Relaxed structures from a DFT study of SiMe3Cl adsorbed on bare NiAl(110)

They can include metastable forms and reference structures, such as a clean host or a free molecule. Learned potentials proposed many of the starting structures, and made any amorphous part.

A slab (Al32C3ClH9Ni32Si), relaxed in r2SCAN+rVV10 with the first 32 atoms held:
78
Lattice="11.4299 0 0 -5.7149 8.0822 0 0 0 27" pbc="T T F"
Al 1.429 0 5
Al 4.286 0 5
Al 7.144 0 5
Al 10.001 0 5
Ni 0 2.021 5
Ni 2.857 2.021 5
Ni 5.715 2.021 5
Ni 8.572 2.021 5
Al -1.429 4.041 5
Al 1.429 4.041 5
Al 4.286 4.041 5
Al 7.144 4.041 5
Ni -2.857 6.062 5
Ni 0 6.062 5
Ni 2.857 6.062 5
Ni 5.715 6.062 5
Ni 0 0 7.021
Ni 2.857 0 7.021
Ni 5.715 0 7.021
Ni 8.572 0 7.021
Al -1.429 2.021 7.021
Al 1.429 2.021 7.021
Al 4.286 2.021 7.021
Al 7.144 2.021 7.021
Ni -2.857 4.041 7.021
Ni 0 4.041 7.021
Ni 2.857 4.041 7.021
Ni 5.715 4.041 7.021
Al -4.286 6.062 7.021
Al -1.429 6.062 7.021
Al 1.429 6.062 7.021
Al 4.286 6.062 7.021
Al 1.429 -0.001 9.043
Al 4.287 0 9.043
Al 7.144 -0.001 9.043
Al 10.001 0.001 9.041
Ni 0 2.021 9.012
Ni 2.858 2.019 9.011
Ni 5.715 2.019 9.011
Ni 8.572 2.021 9.013
Al -1.429 4.042 9.043
Al 1.428 4.042 9.039
Al 4.287 4.04 9.041
Al 7.145 4.042 9.039
Ni -2.858 6.062 9.014
Ni 0.001 6.062 9.014
Ni 2.861 6.061 9.019
Ni 5.711 6.061 9.019
Ni 2.857 0.002 10.948
Ni 5.716 0.002 10.948
Ni 8.577 0.002 10.948
Ni 11.425 0.001 10.948
Ni 0.003 4.043 10.947
Ni 2.856 4.044 10.94
Ni 5.717 4.044 10.94
Ni 8.57 4.043 10.947
Al -1.429 2.026 11.133
Al 1.431 2.023 11.134
Al 4.287 2.024 11.142
Al 7.142 2.024 11.137
Al -4.284 6.064 11.139
Al -1.429 6.063 11.14
Al 1.427 6.064 11.139
Al 4.286 6.063 11.178
H 0.158 0.371 13.828
H 8.463 0.403 13.84
Cl 4.278 5.582 14.328
C 0.141 0.2 14.909
C 8.486 0.235 14.921
H -4.683 7.707 15.168
H 1.869 7.764 15.19
H 0.204 1.173 15.404
H 8.45 1.211 15.414
Si 4.305 7.392 15.401
C 4.308 6.923 17.2
H 5.186 6.325 17.45
H 3.419 6.345 17.458
H 4.321 7.821 17.824

A slab (Al32C3ClH9Ni32Si), relaxed in r2SCAN+rVV10 with the first 32 atoms held:
78
Lattice="11.4299 0 0 -5.7149 8.0822 0 0 0 27" pbc="T T F"
Al 1.429 0 5
Al 4.286 0 5
Al 7.144 0 5
Al 10.001 0 5
Ni 0 2.021 5
Ni 2.857 2.021 5
Ni 5.715 2.021 5
Ni 8.572 2.021 5
Al -1.429 4.041 5
Al 1.429 4.041 5
Al 4.286 4.041 5
Al 7.144 4.041 5
Ni -2.857 6.062 5
Ni 0 6.062 5
Ni 2.857 6.062 5
Ni 5.715 6.062 5
Ni 0 0 7.021
Ni 2.857 0 7.021
Ni 5.715 0 7.021
Ni 8.572 0 7.021
Al -1.429 2.021 7.021
Al 1.429 2.021 7.021
Al 4.286 2.021 7.021
Al 7.144 2.021 7.021
Ni -2.857 4.041 7.021
Ni 0 4.041 7.021
Ni 2.857 4.041 7.021
Ni 5.715 4.041 7.021
Al -4.286 6.062 7.021
Al -1.429 6.062 7.021
Al 1.429 6.062 7.021
Al 4.286 6.062 7.021
Al 1.428 0.001 9.041
Al 4.286 -0.001 9.043
Al 7.144 0 9.043
Al 10.001 -0.001 9.042
Ni -0.001 2.02 9.012
Ni 2.858 2.021 9.012
Ni 5.715 2.019 9.01
Ni 8.573 2.019 9.011
Al -1.428 4.042 9.039
Al 1.428 4.042 9.043
Al 4.285 4.042 9.039
Al 7.144 4.04 9.041
Ni -2.861 6.061 9.019
Ni -0.001 6.062 9.014
Ni 2.858 6.062 9.014
Ni 5.719 6.061 9.019
Ni 0.005 0.002 10.948
Ni 2.853 0.001 10.948
Ni 5.714 0.002 10.948
Ni 8.573 0.002 10.948
Ni -2.856 4.044 10.94
Ni -0.003 4.043 10.947
Ni 2.86 4.043 10.947
Ni 5.713 4.044 10.94
Al -1.431 2.023 11.136
Al 1.428 2.026 11.133
Al 4.288 2.023 11.134
Al 7.145 2.023 11.142
Al -1.427 6.064 11.139
Al 1.429 6.063 11.14
Al 4.284 6.064 11.139
Al -4.286 6.063 11.177
H -0.105 0.41 13.833
H 3.019 0.357 13.826
Cl 7.12 5.578 14.319
C -0.085 0.242 14.914
C 2.999 0.185 14.906
H -1.829 7.685 15.166
H 4.723 7.778 15.181
H -0.113 1.217 15.408
H 3.068 1.156 15.404
Si -4.274 7.386 15.394
C -4.277 6.916 17.193
H -3.404 6.311 17.444
H 6.259 6.345 17.449
H -4.258 7.813 17.817

A slab (Al32C3ClH9Ni32Si), relaxed in r2SCAN+rVV10 with the first 32 atoms held:
78
Lattice="11.4299 0 0 -5.7149 8.0822 0 0 0 27" pbc="T T F"
Al 1.429 0 5
Al 4.286 0 5
Al 7.144 0 5
Al 10.001 0 5
Ni 0 2.021 5
Ni 2.857 2.021 5
Ni 5.715 2.021 5
Ni 8.572 2.021 5
Al -1.429 4.041 5
Al 1.429 4.041 5
Al 4.286 4.041 5
Al 7.144 4.041 5
Ni -2.857 6.062 5
Ni 0 6.062 5
Ni 2.857 6.062 5
Ni 5.715 6.062 5
Ni 0 0 7.021
Ni 2.857 0 7.021
Ni 5.715 0 7.021
Ni 8.572 0 7.021
Al -1.429 2.021 7.021
Al 1.429 2.021 7.021
Al 4.286 2.021 7.021
Al 7.144 2.021 7.021
Ni -2.857 4.041 7.021
Ni 0 4.041 7.021
Ni 2.857 4.041 7.021
Ni 5.715 4.041 7.021
Al -4.286 6.062 7.021
Al -1.429 6.062 7.021
Al 1.429 6.062 7.021
Al 4.286 6.062 7.021
Al 1.428 0.001 9.043
Al 4.285 0.001 9.039
Al 10.002 0.001 9.038
Ni -0.001 2.021 9.014
Ni 2.858 2.021 9.014
Ni 5.719 2.02 9.019
Ni 8.569 2.02 9.019
Al -1.429 4.04 9.043
Al 1.429 4.041 9.043
Al 4.286 4.04 9.042
Al 7.143 4.042 9.041
Ni -2.857 6.062 9.012
Ni 0 6.06 9.01
Ni 2.858 6.06 9.011
Ni 5.714 6.061 9.012
Al 1.429 8.081 9.041
Ni 2.86 0.002 10.947
Ni 5.713 0.003 10.94
Ni 8.575 0.003 10.939
Ni 11.427 0.002 10.947
Ni -0.001 4.043 10.949
Ni 2.858 4.043 10.948
Ni 5.72 4.042 10.948
Ni 8.567 4.043 10.948
Al -1.427 2.023 11.139
Al 1.429 2.022 11.14
Al 4.284 2.023 11.138
Al -4.287 6.067 11.132
Al -1.427 6.064 11.134
Al 1.43 6.065 11.141
Al 4.284 6.065 11.136
Al 7.144 2.022 11.177
H 5.535 4.395 13.833
H -2.771 4.454 13.825
Cl 7.157 1.535 14.316
C 5.559 4.219 14.912
C -2.788 4.286 14.906
H 4.675 3.633 15.172
H -1.878 3.744 15.171
Si 7.121 3.343 15.393
H 5.487 5.188 15.413
H -2.762 5.262 15.399
C 7.136 2.871 17.191
H 6.266 2.263 17.446
H 8.033 2.302 17.442
H 7.117 3.767 17.817

A slab (Al32C3ClH9Ni32Si), relaxed in r2SCAN+rVV10 with the first 32 atoms held:
78
Lattice="11.4299 0 0 -5.7149 8.0822 0 0 0 27" pbc="T T F"
Al 1.429 0 5
Al 4.286 0 5
Al 7.144 0 5
Al 10.001 0 5
Ni 0 2.021 5
Ni 2.857 2.021 5
Ni 5.715 2.021 5
Ni 8.572 2.021 5
Al -1.429 4.041 5
Al 1.429 4.041 5
Al 4.286 4.041 5
Al 7.144 4.041 5
Ni -2.857 6.062 5
Ni 0 6.062 5
Ni 2.857 6.062 5
Ni 5.715 6.062 5
Ni 0 0 7.021
Ni 2.857 0 7.021
Ni 5.715 0 7.021
Ni 8.572 0 7.021
Al -1.429 2.021 7.021
Al 1.429 2.021 7.021
Al 4.286 2.021 7.021
Al 7.144 2.021 7.021
Ni -2.857 4.041 7.021
Ni 0 4.041 7.021
Ni 2.857 4.041 7.021
Ni 5.715 4.041 7.021
Al -4.286 6.062 7.021
Al -1.429 6.062 7.021
Al 1.429 6.062 7.021
Al 4.286 6.062 7.021
Al 4.287 -0.001 9.043
Al 10.001 0 9.041
Ni 0 2.02 9.012
Ni 2.858 2.018 9.01
Ni 5.715 2.018 9.011
Ni 8.572 2.02 9.013
Al -1.429 4.042 9.043
Al 1.428 4.041 9.039
Al 4.286 4.039 9.041
Al 7.145 4.041 9.038
Ni -2.858 6.061 9.014
Ni 0.001 6.061 9.014
Ni 2.861 6.061 9.02
Ni 5.711 6.061 9.019
Al -4.286 8.081 9.043
Al 1.429 8.081 9.043
Ni 2.857 0.001 10.948
Ni 5.716 0.001 10.949
Ni 8.578 0.001 10.948
Ni 11.425 0 10.948
Ni 0.003 4.042 10.947
Ni 2.855 4.043 10.939
Ni 5.718 4.043 10.939
Ni 8.57 4.042 10.947
Al -1.429 2.025 11.133
Al 1.431 2.022 11.134
Al 4.287 2.023 11.141
Al 7.142 2.022 11.137
Al -4.284 6.063 11.138
Al -1.429 6.062 11.14
Al 1.427 6.064 11.139
Al 4.286 6.061 11.177
H 0.214 0.306 13.827
H 8.524 0.404 13.855
Cl 4.271 5.543 14.305
C 0.201 0.116 14.905
C 8.549 0.226 14.934
H -4.635 7.595 15.145
H 1.92 7.775 15.204
H 0.295 1.078 15.417
H 8.54 1.198 15.437
Si 4.347 7.341 15.396
C 4.349 6.852 17.19
H 5.213 6.23 17.428
H 3.447 6.294 17.447
H 4.388 7.742 17.823

A slab (Al32C3ClH9Ni32Si), relaxed in rev-vdW-DF2 with the first 32 atoms held:
78
Lattice="11.5225 0 0 -5.7612 8.1476 0 0 0 27.2187" pbc="T T F"
Al 1.441 0 5.04
Al 4.321 0 5.04
Al 7.202 0 5.04
Al 10.082 0 5.04
Ni 0 2.037 5.04
Ni 2.88 2.037 5.04
Ni 5.761 2.037 5.04
Ni 8.641 2.037 5.04
Al -1.441 4.074 5.04
Al 1.441 4.074 5.04
Al 4.321 4.074 5.04
Al 7.202 4.074 5.04
Ni -2.88 6.111 5.04
Ni 0 6.111 5.04
Ni 2.88 6.111 5.04
Ni 5.761 6.111 5.04
Ni 0 0 7.078
Ni 2.88 0 7.078
Ni 5.761 0 7.078
Ni 8.641 0 7.078
Al -1.441 2.037 7.078
Al 1.441 2.037 7.078
Al 4.321 2.037 7.078
Al 7.202 2.037 7.078
Ni -2.88 4.074 7.078
Ni 0 4.074 7.078
Ni 2.88 4.074 7.078
Ni 5.761 4.074 7.078
Al -4.321 6.111 7.078
Al -1.441 6.111 7.078
Al 1.441 6.111 7.078
Al 4.321 6.111 7.078
Al 4.321 0 9.119
Al 7.201 -0.001 9.118
Al 10.082 0 9.116
Ni 0 2.036 9.081
Ni 2.881 2.035 9.08
Ni 5.761 2.035 9.081
Ni 8.641 2.036 9.082
Al -1.441 4.074 9.118
Al 1.439 4.074 9.114
Al 4.321 4.073 9.117
Al 7.203 4.074 9.114
Ni -2.881 6.111 9.083
Ni 0 6.111 9.083
Ni 2.884 6.11 9.089
Ni 5.758 6.11 9.088
Al -4.321 8.147 9.118
Ni 2.88 0.002 11.042
Ni 5.762 0.002 11.042
Ni 8.646 0.001 11.04
Ni 11.518 0.001 11.04
Ni -2.883 4.076 11.041
Ni 0.002 4.076 11.041
Ni 2.879 4.075 11.032
Ni 5.763 4.076 11.031
Al -1.441 2.041 11.233
Al 1.442 2.039 11.234
Al 4.322 2.04 11.243
Al 7.2 2.039 11.237
Al -4.32 6.112 11.239
Al -1.44 6.112 11.242
Al 1.439 6.113 11.239
Al 4.321 6.111 11.286
H 0.148 0.391 13.926
H 8.519 0.421 13.939
Cl 4.303 5.646 14.389
C 0.127 0.208 15.012
C 8.546 0.241 15.025
H -4.737 7.773 15.272
H 1.878 7.827 15.295
H 0.188 1.182 15.523
H 8.512 1.218 15.534
Si 4.329 7.455 15.494
C 4.332 6.958 17.296
H 3.436 6.372 17.548
H 5.217 6.353 17.539
H 4.345 7.854 17.936

A slab (Al32C3ClH9Ni32Si), relaxed in vdW-DF2 with the first 32 atoms held:
78
Lattice="11.7522 0 0 -5.8761 8.3101 0 0 0 27.7614" pbc="T T F"
Al 1.469 0 5.141
Al 4.407 0 5.141
Al 7.346 0 5.141
Al 10.283 0 5.141
Ni 0 2.078 5.141
Ni 2.938 2.078 5.141
Ni 5.876 2.078 5.141
Ni 8.814 2.078 5.141
Al -1.469 4.155 5.141
Al 1.469 4.155 5.141
Al 4.407 4.155 5.141
Al 7.346 4.155 5.141
Ni -2.938 6.233 5.141
Ni 0 6.233 5.141
Ni 2.938 6.233 5.141
Ni 5.876 6.233 5.141
Ni 0 0 7.219
Ni 2.938 0 7.219
Ni 5.876 0 7.219
Ni 8.814 0 7.219
Al -1.469 2.078 7.219
Al 1.469 2.078 7.219
Al 4.407 2.078 7.219
Al 7.346 2.078 7.219
Ni -2.938 4.155 7.219
Ni 0 4.155 7.219
Ni 2.938 4.155 7.219
Ni 5.876 4.155 7.219
Al -4.407 6.233 7.219
Al -1.469 6.233 7.219
Al 1.469 6.233 7.219
Al 4.407 6.233 7.219
Al 1.47 -0.001 9.312
Al 4.407 0 9.314
Al 7.344 -0.001 9.312
Al 10.283 -0.001 9.31
Ni 0 2.077 9.251
Ni 2.939 2.076 9.251
Ni 5.876 2.076 9.251
Ni 8.814 2.077 9.251
Al -1.469 4.156 9.313
Al 1.468 4.155 9.31
Al 4.407 4.154 9.31
Al 7.346 4.155 9.31
Ni -2.938 6.233 9.253
Ni 0 6.233 9.253
Ni 2.938 6.232 9.253
Ni 5.876 6.232 9.252
Ni 2.937 0.001 11.282
Ni 5.877 0.001 11.282
Ni 8.817 0.001 11.279
Ni 11.749 0.001 11.28
Ni -2.94 4.157 11.281
Ni 0.001 4.156 11.281
Ni 2.938 4.155 11.274
Ni 5.876 4.156 11.274
Al -1.47 2.081 11.465
Al 1.47 2.079 11.47
Al 4.408 2.079 11.479
Al 7.344 2.079 11.471
Al -4.408 6.233 11.477
Al -1.469 6.233 11.476
Al 1.469 6.233 11.476
Al 4.407 6.231 11.489
H 0.074 0.392 14.35
H 8.654 0.369 14.352
Cl 4.39 5.784 15.063
C 0.048 0.296 15.439
C 8.677 0.264 15.44
H 1.91 8.017 15.742
H -4.925 8.075 15.75
H 0.082 1.303 15.867
H 8.617 1.266 15.878
Si 4.372 7.704 16
C 4.376 7.399 17.858
H 3.497 6.829 18.166
H 5.265 6.845 18.165
H 10.244 0.042 18.397
